Relaxed crystal structures

Ca3SnSi2O9 (P21/c), relaxed in HSE06:
{"group": "P2_1/c", "cell": {"a": 7.343, "b": 10.08, "c": 10.432, "beta": 91.28}, "sites": [["Ca", "4e", 0.1192, 0.1656, 0.083], ["Ca", "4e", 0.3635, 0.0797, 0.3897], ["Ca", "4e", 0.3715, 0.6948, 0.4043], ["Sn", "4e", 0.1194, 0.5584, 0.1175], ["Si", "4e", 0.1676, 0.6251, 0.6849], ["Si", "4e", 0.4009, 0.1374, 0.8042], ["O", "4e", 0.0836, 0.0015, 0.2591], ["O", "4e", 0.0893, 0.1159, 0.5087], ["O", "4e", 0.1044, 0.7306, 0.2371], ["O", "4e", 0.145, 0.607, 0.5335], ["O", "4e", 0.3022, 0.4994, 0.2616], ["O", "4e", 0.3384, 0.6087, 0.0178], ["O", "4e", 0.3553, 0.232, 0.22], ["O", "4e", 0.3806, 0.1697, 0.9536], ["O", "4e", 0.3833, 0.6075, 0.7311]]}

Rb2SnSi3O9 (P63/m), relaxed in HSE06:
{"group": "P6_3/m", "cell": {"a": 7.025, "c": 10.093}, "sites": [["Rb", "4f", "1/3", "2/3", 0.0605], ["Sn", "2b", 0, 0, 0], ["Si", "6h", 0.3839, 0.1396, 0.25], ["O", "6h", 0.4985, 0.4091, 0.25], ["O", "12i", 0.0367, 0.7809, 0.6143]]}

BaSrZrSnO6 (F-43m), relaxed in HSE06:
{"group": "F-43m", "cell": {"a": 8.249}, "sites": [["Ba", "4a", 0, 0, 0], ["Sr", "4b", 0.5, 0.5, 0.5], ["Zr", "4c", 0.25, 0.25, 0.25], ["Sn", "4d", 0.75, 0.75, 0.75], ["O", "24g", 0.5015, 0.25, 0.25]]}

MgSn(BO3)2 (R-3), relaxed in HSE06:
{"group": "R-3", "cell": {"a": 4.708, "c": 14.986}, "sites": [["Mg", "3a", 0, 0, 0], ["Sn", "3b", 0, 0, 0.5], ["B", "6c", 0, 0, 0.2477], ["O", "18f", 0.0038, 0.2936, 0.2482]]}

BaSrZrSnO6 (F-43m), relaxed in PBE0:
{"group": "F-43m", "cell": {"a": 8.249}, "sites": [["Ba", "4a", 0, 0, 0], ["Sr", "4b", 0.5, 0.5, 0.5], ["Zr", "4c", 0.25, 0.25, 0.25], ["Sn", "4d", 0.75, 0.75, 0.75], ["O", "24g", 0.5015, 0.25, 0.25]]}

Sr2ZrSn(BO3)4 (R-3), relaxed in HSE06:
{"group": "R-3", "cell": {"a": 4.985, "c": 33.732}, "sites": [["Sn", "3a", 0, 0, 0], ["Zr", "3b", 0, 0, 0.5], ["Sr", "6c", 0, 0, 0.2506], ["B", "6c", 0, 0, 0.1301], ["B", "6c", 0, 0, 0.6326], ["O", "18f", 0.9636, 0.5782, 0.2038], ["O", "18f", 0.9639, 0.5806, 0.7023]]}

CaSn(BO3)2 (R-3), relaxed in HSE06:
{"group": "R-3", "cell": {"a": 4.862, "c": 16.183}, "sites": [["Ca", "3a", 0, 0, 0], ["Sn", "3b", 0, 0, 0.5], ["B", "6c", 0, 0, 0.2391], ["O", "18f", 0.0306, 0.7343, 0.2416]]}

Cs2SnGe3O9 (P63/m), relaxed in HSE06:
{"group": "P6_3/m", "cell": {"a": 7.336, "c": 10.528}, "sites": [["Cs", "4f", "1/3", "2/3", 0.0602], ["Sn", "2b", 0, 0, 0], ["Ge", "6h", 0.3747, 0.2322, 0.25], ["O", "6h", 0.4975, 0.0774, 0.25], ["O", "12i", 0.0351, 0.247, 0.6091]]}

CaSnO3 (R-3), relaxed in HSE06:
{"group": "R-3", "cell": {"a": 5.492, "c": 15.332}, "sites": [["Ca", "6c", 0, 0, 0.1375], ["Sn", "6c", 0, 0, 0.3452], ["O", "18f", 0.0191, 0.3885, 0.9245]]}

BaSnS3 (Pnma), relaxed in HSE06:
{"group": "Pnma", "cell": {"a": 8.597, "b": 3.938, "c": 14.6}, "sites": [["Ba", "4c", 0.0724, 0.25, 0.1741], ["Sn", "4c", 0.3331, 0.25, 0.9439], ["S", "4c", 0.215, 0.25, 0.7915], ["S", "4c", 0.3365, 0.25, 0.5027], ["S", "4c", 0.4734, 0.25, 0.0994]]}

SrSnO3 (I4/mcm), relaxed in HSE06:
{"group": "I4/mcm", "cell": {"a": 5.668, "c": 8.205}, "sites": [["Sr", "4b", 0, 0.5, 0.25], ["Sn", "4c", 0, 0, 0], ["O", "4a", 0, 0, 0.25], ["O", "8h", 0.1979, 0.6979, 0]]}
